Relaxed surfaces of Fe3GaSi2 (P6/mmm)

Miller indices refer to the conventional cell with roughly a = 4.9 Å, c = 3.8 Å. A slab's termination, or an adsorbate's site, needn't be the most stable one. Unless it was free, the lattice is the bulk crystal's, which may come from another functional.

A (0001) slab with Fe3Ga5 beyond the crystal's formula (Fe9Ga7Si4, net moment 4.7 μB), relaxed in r2SCAN:
20
Lattice="4.9138 0 0 -2.4569 4.2555 0 0 0 25.7622" pbc="T T F"
Ga 2.457 1.419 6.911
Ga 0 2.837 6.911
Ga 0 0 8.847
Fe 2.457 0 9.034
Fe -1.228 2.128 9.034
Fe 1.228 2.128 9.034
Si 2.457 1.419 10.941
Si 0 2.837 10.941
Ga 0 0 12.881
Fe 2.457 0 12.881
Fe -1.228 2.128 12.881
Fe 1.228 2.128 12.881
Si 2.457 1.419 14.822
Si 0 2.837 14.822
Fe 2.457 0 16.728
Fe -1.228 2.128 16.728
Fe 1.228 2.128 16.728
Ga 0 0 16.916
Ga 2.457 1.419 18.852
Ga 0 2.837 18.852

A (0001) slab with Fe3Ga7 beyond the crystal's formula (Fe18Ga12Si10, net moment 9.1 μB), relaxed in r2SCAN:
40
Lattice="4.9138 0 0 0 8.511 0 0 0 25.7622" pbc="T T F"
Ga 2.457 1.436 6.909
Ga 0 2.891 6.923
Ga 2.457 7.058 6.934
Si 0 5.652 7.072
Ga 0 0.005 8.856
Ga 2.457 4.258 8.891
Fe 2.457 0.003 9.032
Fe 1.225 2.131 9.036
Fe 3.689 2.131 9.036
Fe 0 4.259 9.048
Fe 1.222 6.385 9.034
Fe 3.691 6.385 9.034
Si 2.457 1.416 10.934
Si 0 2.84 10.935
Si 0 5.681 10.942
Si 2.457 7.089 10.931
Ga 0 0 12.881
Fe 2.457 0 12.881
Fe 1.229 2.127 12.877
Fe 3.685 2.127 12.877
Fe 0 4.256 12.881
Ga 2.457 4.256 12.881
Fe 1.229 6.384 12.885
Fe 3.685 6.384 12.885
Si 2.457 1.422 14.831
Si 0 2.83 14.82
Si 0 5.671 14.827
Si 2.457 7.095 14.828
Fe 1.222 2.126 16.728
Fe 3.691 2.126 16.728
Fe 0 4.252 16.714
Fe 1.225 6.38 16.727
Fe 3.689 6.38 16.727
Fe 2.457 8.508 16.73
Ga 2.457 4.253 16.871
Ga 0 8.506 16.906
Si 0 2.859 18.691
Ga 2.457 1.453 18.829
Ga 0 5.62 18.839
Ga 2.457 7.075 18.853

A (0001) slab with Ga2 beyond the crystal's formula (Fe9Ga5Si6, net moment 4.8 μB), relaxed in r2SCAN:
20
Lattice="4.9138 0 0 -2.4569 4.2555 0 0 0 25.7622" pbc="T T F"
Ga 0 2.837 6.948
Si 2.457 1.419 7.056
Ga 0 0 8.894
Fe 2.457 0.005 9.036
Fe 1.233 2.125 9.036
Fe 3.681 2.125 9.036
Si 2.457 1.419 10.941
Si 0 2.837 10.929
Ga 0 0 12.881
Fe 2.457 0 12.881
Fe -1.228 2.128 12.881
Fe 1.228 2.128 12.881
Si 2.457 1.419 14.834
Si 0 2.837 14.821
Fe -1.224 2.13 16.726
Fe 1.224 2.13 16.726
Fe 0 4.251 16.726
Ga 0 0 16.869
Si 0 2.837 18.707
Ga 2.457 1.419 18.815
